Relaxed surfaces of Pd4SnPtP (Pmm2)

Miller indices refer to the conventional cell with roughly a = 4.0 Å, b = 4.0 Å, c = 7.0 Å. A slab's termination, or an adsorbate's site, needn't be the most stable one. Unless it was free, the lattice is the bulk crystal's, which may come from another functional.

A (112) slab (4 P, 16 Pd, 4 Pt and 4 Sn atoms), relaxed in RPBE with the first 14 atoms held:
28
Lattice="5.6893 0 0 -0.1715 9.0985 0 0 0 21.4004" pbc="T T F"
Sn 5.629 1.758 6.039
Pd 3.987 8.337 5.97
Pt 1.181 8.383 5.996
Pd 2.788 1.765 6.151
P 5.555 6.4 6.165
Pd 1.314 4.35 6.401
Pd 4.211 4.312 6.378
Pt 4.138 6.532 8.11
Pd 1.294 6.559 8.131
Pd -0.172 9.09 8.337
Sn 2.845 0.01 8.352
P 2.759 4.558 8.35
Pd 1.379 2.536 8.552
Pd 4.224 2.559 8.571
Pt 1.394 4.768 10.341
Pd 4.221 4.807 10.332
Pd 2.735 7.327 10.517
P 0.003 2.779 10.6
Sn -0.093 7.314 10.624
Pd 4.299 0.743 10.73
Pd 1.453 0.784 10.766
Pd 1.452 2.96 12.549
Pt 4.237 2.969 12.457
P 2.927 0.992 12.721
Pd -0.032 5.517 12.762
Sn 2.812 5.517 12.85
Pd 1.363 8.085 12.928
Pd 4.179 8.067 12.914

A (112) slab with C added as an adsorbate (1 C, 4 P, 16 Pd, 4 Pt and 4 Sn atoms), relaxed in RPBE with the first 14 atoms held:
29
Lattice="5.6893 0 0 -0.1715 9.0985 0 0 0 21.4004" pbc="T T F"
Sn 2.822 5.51 6.046
Pd 1.375 8.086 5.967
Pd 4.196 8.067 5.98
P 2.936 1.002 6.153
Pd -0.017 5.537 6.164
Pd 1.456 2.97 6.354
Pt 4.25 2.977 6.427
Pd 1.465 0.782 8.11
Pd 4.31 0.759 8.129
P 0 2.781 8.331
Sn -0.086 7.332 8.329
Pd 2.759 7.313 8.344
Pd 4.224 4.782 8.55
Pt 1.379 4.755 8.571
Pd 4.203 2.567 10.323
Pd 1.366 2.513 10.361
Sn 2.846 0.075 10.457
P 2.736 4.607 10.554
Pd 5.486 9.082 10.591
Pt 4.254 6.492 10.757
Pd 1.406 6.679 10.853
Pd 1.267 4.385 12.486
Pd 4.118 4.334 12.555
Sn 5.52 1.99 12.779
P 5.543 6.32 12.755
Pd 2.699 1.715 12.938
Pd 3.694 8.164 12.917
Pt 0.74 8.514 13.192
C 2.535 0.002 13.928

A (112) slab with C added as an adsorbate (1 C, 4 P, 16 Pd, 4 Pt and 4 Sn atoms), relaxed in RPBE with the first 14 atoms held:
29
Lattice="5.6893 0 0 -0.1715 9.0985 0 0 0 21.4004" pbc="T T F"
Sn 2.822 5.51 6.046
Pd 1.375 8.086 5.967
Pd 4.196 8.067 5.98
P 2.936 1.002 6.153
Pd -0.017 5.537 6.164
Pd 1.456 2.97 6.354
Pt 4.25 2.977 6.427
Pd 1.465 0.782 8.11
Pd 4.31 0.759 8.129
P 0 2.781 8.331
Sn -0.086 7.332 8.329
Pd 2.759 7.313 8.344
Pd 4.224 4.782 8.55
Pt 1.379 4.755 8.571
Pd 1.455 2.486 10.347
Pd 4.317 2.572 10.331
P 2.78 4.53 10.522
Pd -0.149 9.063 10.508
Sn 2.899 0.029 10.586
Pd 1.257 6.522 10.787
Pt 4.096 6.547 10.783
Pd 4.326 4.4 12.517
Pd 1.499 4.268 12.563
C 4.849 6.443 12.668
Sn 0.074 1.87 12.839
Pd 3.033 1.855 12.793
Pd 4.173 8.372 12.965
Pt 1.374 8.649 12.952
P 0.797 6.427 13.279

A (112) slab with C added as an adsorbate (1 C, 4 P, 16 Pd, 4 Pt and 4 Sn atoms), relaxed in RPBE with the first 14 atoms held:
29
Lattice="5.6893 0 0 -0.1715 9.0985 0 0 0 21.4004" pbc="T T F"
Sn 5.629 1.758 6.039
Pd 3.987 8.337 5.97
Pt 1.181 8.383 5.996
Pd 2.788 1.765 6.151
P 5.555 6.4 6.165
Pd 1.314 4.35 6.401
Pd 4.211 4.312 6.378
Pt 4.138 6.532 8.11
Pd 1.294 6.559 8.131
Pd -0.172 9.09 8.337
Sn 2.845 0.01 8.352
P 2.759 4.558 8.35
Pd 1.379 2.536 8.552
Pd 4.224 2.559 8.571
Pt 1.441 4.75 10.337
Pd 4.274 4.825 10.314
P -0.012 2.8 10.541
Pd 2.775 7.331 10.53
Sn -0.069 7.302 10.601
Pd 1.446 0.755 10.764
Pd 4.299 0.753 10.791
Pd 1.509 2.876 12.525
Pt 4.349 3.061 12.507
C 2.122 0.883 12.739
Pd 0.125 5.446 12.77
Sn 2.872 5.424 12.839
Pd 1.387 8.033 12.929
Pd 4.265 7.796 13.002
P 3.779 0.937 13.278

A (112) slab (4 P, 16 Pd, 4 Pt and 4 Sn atoms), relaxed in RPBE with the first 14 atoms held:
28
Lattice="5.6893 0 0 -0.1715 9.0985 0 0 0 21.4004" pbc="T T F"
Sn 2.822 5.51 6.046
Pd 1.375 8.086 5.967
Pd 4.196 8.067 5.98
P 2.936 1.002 6.153
Pd -0.017 5.537 6.164
Pd 1.456 2.97 6.354
Pt 4.25 2.977 6.427
Pd 1.465 0.782 8.11
Pd 4.31 0.759 8.129
P 0 2.781 8.331
Sn -0.086 7.332 8.329
Pd 2.759 7.313 8.344
Pd 4.224 4.782 8.55
Pt 1.379 4.755 8.571
Pd 4.235 2.549 10.334
Pd 1.366 2.516 10.361
Pd 5.478 9.073 10.479
Sn 2.841 0.024 10.596
P 2.777 4.555 10.584
Pd 1.314 6.544 10.73
Pt 4.157 6.516 10.78
Pd 4.23 4.309 12.534
Pd 1.331 4.357 12.507
P -0.111 6.4 12.713
Pd 2.794 1.781 12.78
Sn 5.634 1.744 12.851
Pd 4.003 8.335 12.922
Pt 1.185 8.389 12.861

A (112) slab with CH3 added as an adsorbate (1 C, 3 H, 4 P, 16 Pd, 4 Pt and 4 Sn atoms), relaxed in RPBE with the first 14 atoms held:
32
Lattice="5.6893 0 0 -0.1715 9.0985 0 0 0 21.4004" pbc="T T F"
Sn 2.822 5.51 6.046
Pd 1.375 8.086 5.967
Pd 4.196 8.067 5.98
P 2.936 1.002 6.153
Pd -0.017 5.537 6.164
Pd 1.456 2.97 6.354
Pt 4.25 2.977 6.427
Pd 1.465 0.782 8.11
Pd 4.31 0.759 8.129
P 0 2.781 8.331
Sn -0.086 7.332 8.329
Pd 2.759 7.313 8.344
Pd 4.224 4.782 8.55
Pt 1.379 4.755 8.571
Pd 1.373 2.515 10.341
Pd 4.227 2.547 10.316
Pd -0.163 9.075 10.527
Sn 2.837 0.005 10.603
P 2.762 4.571 10.571
Pt 4.155 6.519 10.771
Pd 1.303 6.591 10.752
Pd 4.196 4.319 12.527
Pd 1.301 4.356 12.475
P 5.565 6.388 12.712
Pd 2.772 1.788 12.75
Sn 5.615 1.785 12.776
Pd 3.995 8.346 12.898
Pt 1.156 8.368 13.063
C 1.608 8.406 15.126
H 2.321 0.207 15.439
H 2.199 7.514 15.372
H 0.643 8.365 15.65

A (112) slab with CH3 added as an adsorbate (1 C, 3 H, 4 P, 16 Pd, 4 Pt and 4 Sn atoms), relaxed in RPBE with the first 14 atoms held:
32
Lattice="5.6893 0 0 -0.1715 9.0985 0 0 0 21.4004" pbc="T T F"
Sn 5.629 1.758 6.039
Pd 3.987 8.337 5.97
Pt 1.181 8.383 5.996
Pd 2.788 1.765 6.151
P 5.555 6.4 6.165
Pd 1.314 4.35 6.401
Pd 4.211 4.312 6.378
Pt 4.138 6.532 8.11
Pd 1.294 6.559 8.131
Pd -0.172 9.09 8.337
Sn 2.845 0.01 8.352
P 2.759 4.558 8.35
Pd 1.379 2.536 8.552
Pd 4.224 2.559 8.571
Pt 1.42 4.779 10.337
Pd 4.239 4.756 10.365
Pd 2.755 7.351 10.496
P 0.035 2.799 10.62
Sn -0.081 7.33 10.611
Pd 1.463 0.785 10.762
Pd 4.308 0.831 10.758
Pd 1.523 2.963 12.522
P 2.948 0.962 12.71
Pt 4.344 2.96 12.727
Pd 0.023 5.534 12.742
Sn 2.85 5.558 12.815
Pd 1.377 8.1 12.944
Pd 4.207 8.055 12.89
C 4.543 2.958 14.845
H 5.087 2.045 15.111
H 5.102 3.841 15.174
H 3.554 2.952 15.317
